Relaxed structures: P42/mnm MgF2(110) on Imma Zn2SnO4(100) [spinel (110)]

3 cells of MgF2(110) on 1 of Zn2SnO4(100), with [1-10] along [010]; the film is strained by −3.9% and −4.6% in the plane and +1.8% along its normal. The learned potential PET-MAD placed the film on the substrate, for up to three pairs of terminations. DFT then relaxed up to 6 Å on each side of the interface, with the rest of the substrate held and the rest of the film rigid, and the same atoms of each slab alone.

The interface (72 F, 36 Mg, 64 O, 16 Sn and 32 Zn atoms), relaxed in r2SCAN+rVV10:
220
Lattice="6.236 0 0 0 8.6596 0 0 0 60.48" pbc="T T F"
O 4.678 8.449 7.849
O 1.559 8.485 7.892
Zn 4.679 6.546 8.054
Sn 0.044 0.073 9.127
Sn 3.076 0.074 9.125
O 3.232 6.504 9.272
O 6.124 6.5 9.272
O 0.079 2.069 9.359
O 3.04 2.07 9.358
Zn 1.561 5.753 9.64
Zn 4.679 2.835 9.719
O 1.56 8.603 10.646
O 4.678 8.624 10.603
Zn 1.561 2.143 10.713
O 1.56 4.321 10.93
O 4.676 4.372 10.93
Zn 4.676 6.604 10.875
Zn 4.676 1.171 12.242
O 0.1 2.283 12.305
O 3.015 2.283 12.305
Sn 3.12 4.318 12.323
Sn 6.234 4.318 12.322
O 3.209 6.367 12.306
O 6.143 6.367 12.306
Zn 1.559 7.493 12.277
O 1.559 4.324 13.705
O 4.677 4.335 13.705
Zn 1.559 2.165 13.802
Zn 4.677 6.495 13.802
O 1.559 0.006 13.899
O 4.677 8.654 13.899
Sn 0 0 15.298
Sn 3.118 0 15.298
O 0.106 2.038 15.298
O 3.013 2.038 15.298
Zn 4.677 3.108 15.298
Zn 1.559 5.552 15.298
O 3.224 6.622 15.298
O 6.13 6.622 15.298
O 1.559 0.006 16.697
O 4.677 8.654 16.697
Zn 1.559 2.165 16.794
Zn 4.677 6.495 16.794
O 1.559 4.324 16.891
O 4.677 4.335 16.891
Zn 4.677 1.222 18.29
O 0.106 2.292 18.29
O 3.013 2.292 18.29
Sn 0 4.33 18.29
Sn 3.118 4.33 18.29
O 3.224 6.368 18.29
O 6.13 6.368 18.29
Zn 1.559 7.438 18.29
O 1.559 4.324 19.689
O 4.677 4.335 19.689
Zn 1.559 2.165 19.786
Zn 4.677 6.495 19.786
O 1.559 0.006 19.883
O 4.677 8.654 19.883
Sn 0 0 21.282
Sn 3.118 0 21.282
O 0.106 2.038 21.282
O 3.013 2.038 21.282
Zn 4.677 3.108 21.282
Zn 1.559 5.552 21.282
O 3.224 6.622 21.282
O 6.13 6.622 21.282
O 1.559 0.006 22.682
O 4.677 8.654 22.682
Zn 1.559 2.165 22.779
Zn 4.677 6.495 22.779
O 1.559 4.324 22.876
O 4.677 4.335 22.876
Zn 4.677 1.222 24.275
O 0.106 2.292 24.275
O 3.013 2.292 24.275
Sn 0 4.33 24.275
Sn 3.118 4.33 24.275
O 3.224 6.368 24.275
O 6.13 6.368 24.275
Zn 1.559 7.438 24.275
O 1.559 4.324 25.674
O 4.677 4.335 25.674
Zn 1.559 2.165 25.771
Zn 4.677 6.495 25.771
O 1.559 0.006 25.868
O 4.677 8.654 25.868
Sn 0.003 8.65 27.243
O 0.09 2.032 27.261
O 3.027 2.034 27.274
Zn 4.681 3.153 27.279
Zn 1.559 5.512 27.306
O 3.223 6.623 27.266
O 6.132 6.621 27.272
Sn 3.116 8.651 27.254
O 1.553 0.037 28.647
O 4.684 8.658 28.641
Zn 1.544 2.265 28.715
O 4.704 4.245 28.948
O 1.558 4.298 28.884
Zn 4.695 6.514 28.871
Zn 4.698 1.457 29.902
Zn 1.556 7.174 29.887
O 3.207 6.39 30.193
O 6.157 6.369 30.224
O 3.014 2.187 30.302
O 0.113 2.254 30.294
Sn 3.147 4.385 30.325
Sn 6.22 4.385 30.448
Zn 1.596 2.144 31.607
O 1.632 4.134 31.589
O 4.621 4.262 31.727
F 0.828 1.768 33.306
F 0.843 7.588 33.291
F 0.336 4.657 33.507
Mg 4.483 4.64 33.693
F 2.88 3.232 34.124
F 2.921 6.003 34.085
F 2.818 0.345 34.351
Mg 0.984 6.123 34.518
Mg 0.873 0.294 34.598
F 5.193 0.334 34.725
Mg 0.973 3.269 34.658
F 5.265 6.191 34.747
F 5.265 3.116 34.762
Mg 3.926 7.48 34.835
Mg 3.938 1.82 34.891
F 1.123 1.768 35.928
F 1.151 7.532 35.938
F 1.121 4.705 35.964
F 3.962 4.654 36.705
F 3.913 7.574 36.724
F 3.913 1.748 36.756
F 5.912 0.329 37.864
F 5.919 3.205 37.9
F 5.916 6.122 37.919
Mg 0.93 1.774 37.995
Mg 4.03 3.254 38.007
Mg 0.931 4.668 37.963
Mg 4.031 6.069 37.989
Mg 0.936 7.544 37.982
F 2.151 0.332 38.072
Mg 4.03 0.324 38.084
F 2.151 3.212 38.068
F 2.158 6.111 38.092
F 4.053 1.774 39.344
F 4.053 4.66 39.344
F 4.053 7.547 39.344
F 0.941 1.774 40.002
F 0.941 4.66 40.002
F 0.941 7.547 40.002
Mg 0.939 0.331 41.323
F 2.813 0.333 41.323
F 5.299 0.328 41.324
Mg 4.057 1.774 41.323
Mg 0.939 3.217 41.323
F 2.813 3.219 41.323
F 5.299 3.215 41.324
Mg 4.057 4.661 41.323
Mg 0.939 6.104 41.323
F 2.813 6.106 41.323
F 5.299 6.101 41.324
Mg 4.057 7.547 41.323
F 0.935 1.774 42.645
F 0.935 4.66 42.645
F 0.935 7.547 42.645
F 4.059 1.774 43.303
F 4.059 4.66 43.303
F 4.059 7.547 43.303
F 2.181 0.328 44.625
Mg 4.057 0.331 44.624
F 5.931 0.333 44.623
Mg 0.939 1.774 44.624
F 2.181 3.215 44.625
Mg 4.057 3.217 44.624
F 5.931 3.219 44.623
Mg 0.939 4.661 44.624
F 2.181 6.101 44.625
Mg 4.057 6.104 44.624
F 5.931 6.106 44.623
Mg 0.939 7.547 44.624
F 4.053 1.774 45.945
F 4.053 4.66 45.945
F 4.053 7.547 45.945
F 0.941 1.774 46.603
F 0.941 4.66 46.603
F 0.941 7.547 46.603
Mg 0.94 0.331 47.882
F 5.303 0.331 47.949
Mg 0.94 3.217 47.882
F 5.303 3.217 47.949
Mg 0.94 6.104 47.882
F 5.303 6.104 47.949
F 2.812 0.33 47.953
Mg 4.057 1.774 47.999
F 2.812 3.217 47.953
Mg 4.057 4.66 47.999
F 2.812 6.103 47.953
Mg 4.057 7.547 47.999
F 0.94 1.773 49.213
F 0.94 4.66 49.213
F 0.94 7.546 49.213
F 4.057 1.775 49.993
F 4.057 4.662 49.993
F 4.057 7.548 49.993
Mg 0.941 1.773 51.109
Mg 0.941 4.66 51.109
Mg 0.941 7.546 51.109
F 2.139 0.33 51.378
Mg 4.059 0.334 51.44
F 5.978 0.329 51.366
F 2.139 3.217 51.378
Mg 4.059 3.22 51.44
F 5.978 3.216 51.366
F 2.139 6.103 51.378
Mg 4.059 6.107 51.44
F 5.978 6.102 51.366
F 4.064 1.777 52.639
F 4.064 4.663 52.639
F 4.064 7.55 52.639

The strained slab of P42/mnm MgF2(110) alone (72 F and 36 Mg atoms), relaxed in r2SCAN+rVV10:
108
Lattice="6.236 0 0 0 8.6596 0 0 0 33.6" pbc="T T F"
F 0.217 1.508 7.155
F 0.21 4.395 7.153
F 0.222 7.282 7.157
F 4.238 0.064 8.117
F 4.241 2.95 8.118
F 4.24 5.841 8.117
Mg 6.194 0.065 8.32
Mg 6.196 2.952 8.318
Mg 6.195 5.838 8.318
Mg 3.087 1.508 8.631
Mg 3.093 4.395 8.632
Mg 3.085 7.281 8.63
F 1.859 0.066 8.718
F 1.862 2.954 8.712
F 1.861 5.835 8.714
F 6.002 1.509 9.754
F 6.002 4.395 9.753
F 6.006 7.281 9.754
F 3.252 1.508 10.536
F 3.252 4.394 10.537
F 3.25 7.28 10.536
F 1.257 0.065 11.698
Mg 6.229 1.508 11.748
F 1.257 2.951 11.698
Mg 6.229 4.394 11.747
F 1.257 5.837 11.697
Mg 6.229 7.281 11.748
Mg 3.137 0.064 11.859
F 5.009 0.064 11.904
Mg 3.137 2.951 11.86
F 5.009 2.951 11.905
Mg 3.137 5.838 11.86
F 5.009 5.838 11.905
F 3.107 1.508 13.148
F 3.107 4.394 13.148
F 3.107 7.28 13.148
F 6.231 1.508 13.806
F 6.231 4.394 13.806
F 6.231 7.281 13.806
F 1.867 0.067 15.127
F 4.353 0.062 15.128
Mg 6.228 0.065 15.128
Mg 3.11 1.508 15.128
F 4.353 2.949 15.128
F 1.867 2.953 15.127
Mg 6.228 2.951 15.128
Mg 3.11 4.395 15.128
F 1.867 5.84 15.127
F 4.353 5.835 15.128
Mg 6.228 5.838 15.128
Mg 3.11 7.281 15.128
F 6.225 1.508 16.449
F 6.225 4.394 16.449
F 6.225 7.28 16.449
F 3.112 1.508 17.107
F 3.112 4.394 17.107
F 3.112 7.281 17.107
F 1.235 0.062 18.429
Mg 3.11 0.065 18.428
F 4.985 0.067 18.427
Mg 6.228 1.508 18.428
F 1.235 2.949 18.429
Mg 3.11 2.951 18.428
F 4.985 2.953 18.427
Mg 6.228 4.395 18.428
F 1.235 5.835 18.429
Mg 3.11 5.838 18.428
F 4.985 5.84 18.427
Mg 6.228 7.281 18.428
F 3.107 1.508 19.749
F 3.107 4.394 19.749
F 3.107 7.28 19.749
F 6.231 1.508 20.407
F 6.231 4.394 20.407
F 6.231 7.281 20.407
Mg 6.23 0.065 21.686
Mg 6.23 2.951 21.686
Mg 6.23 5.838 21.686
F 1.866 0.064 21.757
F 4.356 0.064 21.753
Mg 3.111 1.508 21.804
F 1.866 2.95 21.757
F 4.356 2.951 21.753
Mg 3.111 4.394 21.804
F 1.866 5.837 21.757
F 4.356 5.838 21.753
Mg 3.111 7.281 21.804
F 6.23 1.507 23.018
F 6.23 4.394 23.018
F 6.23 7.28 23.018
F 3.11 1.509 23.797
F 3.11 4.395 23.797
F 3.11 7.282 23.797
Mg 6.23 1.507 24.913
Mg 6.23 4.394 24.913
Mg 6.23 7.28 24.913
F 1.192 0.064 25.182
Mg 3.113 0.068 25.244
F 5.031 0.063 25.17
F 5.031 2.95 25.17
F 1.192 2.951 25.182
Mg 3.113 2.954 25.244
F 1.192 5.837 25.182
Mg 3.113 5.841 25.244
F 5.031 5.836 25.17
F 3.118 1.511 26.443
F 3.118 4.397 26.443
F 3.118 7.284 26.443

The interface (72 F, 36 Mg, 64 O, 16 Sn and 32 Zn atoms), relaxed in r2SCAN+rVV10:
220
Lattice="6.236 0 0 0 8.6596 0 0 0 57.6" pbc="T T F"
O 6.038 6.796 6.514
O 0.669 1.798 6.707
Sn 0.138 8.655 7.147
Zn 0.736 5.498 7.303
O 4.754 8.602 8.306
Zn 1.648 1.905 8.389
O 1.516 4.312 8.431
O 1.656 8.512 8.409
O 4.718 4.628 8.498
Zn 4.628 6.718 8.598
O 3.034 2.311 9.741
Zn 4.685 1.179 9.808
Sn 3.134 4.346 9.794
O 0.119 2.265 9.861
Sn 6.201 4.283 9.912
O 6.176 6.345 9.943
O 3.19 6.373 9.944
Zn 1.556 7.447 9.971
O 1.583 4.298 11.243
O 4.642 4.304 11.286
Zn 1.571 2.182 11.375
Zn 4.68 6.451 11.422
O 1.563 0.047 11.508
O 4.673 8.648 11.478
Sn 0 0 12.876
Sn 3.118 0 12.876
O 0.106 2.038 12.876
O 3.013 2.038 12.876
Zn 4.677 3.108 12.876
Zn 1.559 5.552 12.876
O 3.224 6.622 12.876
O 6.13 6.622 12.876
O 1.559 0.006 14.275
O 4.677 8.654 14.275
Zn 1.559 2.165 14.372
Zn 4.677 6.495 14.372
O 1.559 4.324 14.469
O 4.677 4.335 14.469
Zn 4.677 1.222 15.868
O 0.106 2.292 15.868
O 3.013 2.292 15.868
Sn 0 4.33 15.868
Sn 3.118 4.33 15.868
O 3.224 6.368 15.868
O 6.13 6.368 15.868
Zn 1.559 7.438 15.868
O 1.559 4.324 17.267
O 4.677 4.335 17.267
Zn 1.559 2.165 17.364
Zn 4.677 6.495 17.364
O 1.559 0.006 17.461
O 4.677 8.654 17.461
Sn 0 0 18.86
Sn 3.118 0 18.86
O 0.106 2.038 18.86
O 3.013 2.038 18.86
Zn 4.677 3.108 18.86
Zn 1.559 5.552 18.86
O 3.224 6.622 18.86
O 6.13 6.622 18.86
O 1.559 0.006 20.259
O 4.677 8.654 20.259
Zn 1.559 2.165 20.356
Zn 4.677 6.495 20.356
O 1.559 4.324 20.453
O 4.677 4.335 20.453
Zn 4.677 1.222 21.852
O 0.106 2.292 21.852
O 3.013 2.292 21.852
Sn 0 4.33 21.852
Sn 3.118 4.33 21.852
O 3.224 6.368 21.852
O 6.13 6.368 21.852
Zn 1.559 7.438 21.852
Zn 1.559 2.165 23.348
O 1.559 4.324 23.251
O 4.677 4.335 23.251
Zn 4.677 6.495 23.348
O 1.559 0.006 23.445
O 4.677 8.654 23.445
Sn 0 0 24.844
Sn 3.118 0 24.844
O 0.106 2.038 24.844
O 3.013 2.038 24.844
Zn 4.677 3.108 24.844
Zn 1.559 5.552 24.844
O 3.224 6.622 24.844
O 6.13 6.622 24.844
O 1.558 0.019 26.237
O 4.676 8.605 26.198
Zn 1.58 2.235 26.289
Zn 4.645 6.491 26.383
O 1.578 4.371 26.453
O 4.67 4.386 26.481
Zn 4.693 1.225 27.689
O 0.054 2.321 27.738
O 3.063 2.308 27.792
Sn 0.022 4.358 27.853
Sn 3.108 4.355 27.927
Zn 1.547 7.489 27.883
O 3.225 6.384 27.958
O 6.151 6.377 27.981
Zn 1.477 2.053 29.106
O 4.831 0.042 29.188
O 1.533 4.048 29.226
O 1.581 0.171 29.343
O 4.717 4.337 29.289
Zn 4.827 6.665 29.457
Sn 3.259 0.099 30.329
Zn 4.83 2.979 30.616
O 3.59 6.992 31.054
O 3.38 1.884 31.161
F 6.144 1.676 31.74
F 0.007 7.228 31.713
F 5.922 4.265 31.832
F 1.974 0.066 32.753
Mg 0.052 0.049 32.917
F 1.931 5.755 32.929
Mg 0.032 5.832 33
Mg 3.209 7.208 33.016
F 1.915 3.01 33.064
F 4.4 0.079 33.201
Mg 3.155 1.545 33.161
Mg 0.049 2.951 33.245
F 4.391 2.984 33.432
Mg 3.133 4.401 33.398
F 4.41 5.773 33.392
F 0.158 1.421 34.415
F 0.151 7.302 34.367
F 0.161 4.441 34.475
F 3.013 1.5 35.13
F 3.022 7.273 35.08
F 2.993 4.389 35.254
Mg 3.087 0.046 36.437
F 4.965 0.056 36.376
Mg 6.223 1.488 36.438
F 4.976 2.94 36.359
F 4.969 5.838 36.384
Mg 6.224 7.278 36.373
F 1.22 0.052 36.519
F 1.212 2.934 36.501
Mg 3.091 2.927 36.509
Mg 6.229 4.398 36.462
F 1.218 5.849 36.527
Mg 3.09 5.86 36.489
F 3.108 1.501 37.789
F 3.108 4.388 37.789
F 3.108 7.274 37.789
F 6.231 1.502 38.447
F 6.231 4.388 38.447
F 6.231 7.275 38.447
F 1.868 0.061 39.768
F 4.353 0.056 39.769
Mg 6.229 0.059 39.768
Mg 3.111 1.502 39.769
F 1.868 2.947 39.768
F 4.353 2.943 39.769
Mg 6.229 2.945 39.768
Mg 3.111 4.389 39.769
F 1.868 5.834 39.768
F 4.353 5.829 39.769
Mg 6.229 5.832 39.768
Mg 3.111 7.275 39.769
F 6.226 1.501 41.09
F 6.226 4.388 41.09
F 6.226 7.274 41.09
F 3.113 1.502 41.748
F 3.113 4.388 41.748
F 3.113 7.275 41.748
F 1.236 0.056 43.069
Mg 3.111 0.059 43.069
F 4.986 0.061 43.068
Mg 6.229 1.502 43.069
F 1.236 2.943 43.069
Mg 3.111 2.945 43.069
F 4.986 2.947 43.068
Mg 6.229 4.389 43.069
F 1.236 5.829 43.069
Mg 3.111 5.832 43.069
F 4.986 5.834 43.068
Mg 6.229 7.275 43.069
F 3.108 1.501 44.39
F 3.108 4.388 44.39
F 3.108 7.274 44.39
F 6.231 1.502 45.048
F 6.231 4.388 45.048
F 6.231 7.275 45.048
Mg 6.231 0.059 46.327
Mg 6.231 2.945 46.327
Mg 6.231 5.832 46.327
F 1.867 0.058 46.398
F 4.357 0.058 46.394
Mg 3.112 1.502 46.444
F 1.867 2.944 46.398
F 4.357 2.945 46.394
Mg 3.112 4.388 46.444
F 1.867 5.831 46.398
F 4.357 5.831 46.394
Mg 3.112 7.275 46.444
F 6.231 1.501 47.658
F 6.231 4.388 47.658
F 6.231 7.274 47.658
F 3.111 1.503 48.438
F 3.111 4.389 48.438
F 3.111 7.276 48.438
Mg 6.231 1.501 49.554
Mg 6.231 4.388 49.554
Mg 6.231 7.274 49.554
F 1.193 0.058 49.823
F 5.032 0.057 49.811
F 1.193 2.945 49.823
F 5.032 2.944 49.811
F 1.193 5.831 49.823
F 5.032 5.83 49.811
Mg 3.114 0.061 49.885
Mg 3.114 2.948 49.885
Mg 3.114 5.835 49.885
F 3.119 1.505 51.084
F 3.119 4.391 51.084
F 3.119 7.278 51.084
